Ir3Ga2B (Pmm2)

The starting structure is a guess, made by putting other elements into another crystal's structure, and relaxing or resizing it with learned potentials.

How was it computed?
Structure relaxed by r2SCAN in our DFT code. Relaxed separately: the hybrid HSE06 (our DFT code).

Computing times, on virtual CPUs of a shared AMD EPYC server
Method | k-points | One run
r2SCAN (our DFT code) | 14×14×4 | 2 min on 1 CPU
r2SCAN+SOC (our DFT code) | 14×14×4 | 3.4 min on 2 CPUs
r2SCAN-L (VASP) | 14×14×4 | not given
HSE06 (our DFT code) | 11×11×3 | 59 s on 4 CPUs
HISS+SOC (our DFT code) | 11×11×3 | 2.2 min on 12 CPUs
One run is the wall time to compute the 6-atom cell from scratch, at fixed geometry with those k-points, plus any analysis of its bands, orbitals and charges, which differs between methods.

The plasma energy is the unscreened one, from the bands' slopes on the Fermi surface, which was sampled on a fine grid of its own, and not on the k-mesh. It is not the plasmon's energy, which is shifted by transitions between bands. Among metals that have been measured, Drude fits to optical data mostly come within 10% of such values for simple and noble metals. They are up to about 40% lower for transition metals and their compounds, and lower still for strongly correlated ones. The mean over directions is a root mean square. Spin-orbit coupling can matter with Ir: in tests on metals with 5d elements, it lowered the plasma energy by 5% typically and 17% at most. The product ρλ of resistivity and mean free path follows from the Fermi surface alone, which was sampled on a fine grid of its own, and not on the k-mesh. It assumes one mean free path λ for all electrons, and gives neither ρ nor λ by itself. The smaller it is, the less resistivity a thin film's or wire's surfaces add. As a guide to real films it is rough: among metals that have been measured, fits to resistivity against thickness match it for some, and are larger for most, at times tenfold. The mean over directions is a harmonic one. Spin-orbit coupling can matter with Ir: in tests on W and Pt, it raised ρλ by 10 to 25%. HSE06 tends to make a metal's bands too wide and its moments too large, so a GGA is often nearer to measurement.

Where are the atoms?
The crystal is orthorhombic (Pmm2). Its primitive cell in fractional coordinates:
a, b, c = 2.832, 2.914, 9.604 Å; α, β, γ = 90°, 90°, 90°
B 0.5 0 0.5103
Ga 0.5 0.5 0.1728
Ga 0.5 0.5 0.8284
Ir 0 0 0.0007
Ir 0 0 0.3379
Ir 0 0.5 0.6017

What does the calculation predict?
Method | Formation energy (eV/atom) | Volume per atom (Å³) | Drude plasma energy (mean over directions), in eV | Resistivity times mean free path, ρλ (mean over directions), in 10⁻¹⁶ Ω m²
r2SCAN | −0.374 | 13.21 | 5.32 | 13.8
HSE06 | −0.481 | 13.11 | n/a | n/a

It has no band gap in r2SCAN, and the states at the Fermi level are mainly Ir d. It has none in HSE06 or HISS+SOC either.

What is known of its stability?
At 0 K, the machine-learned potential PET-OMat-S finds no imaginary vibration in a supercell of 24 atoms.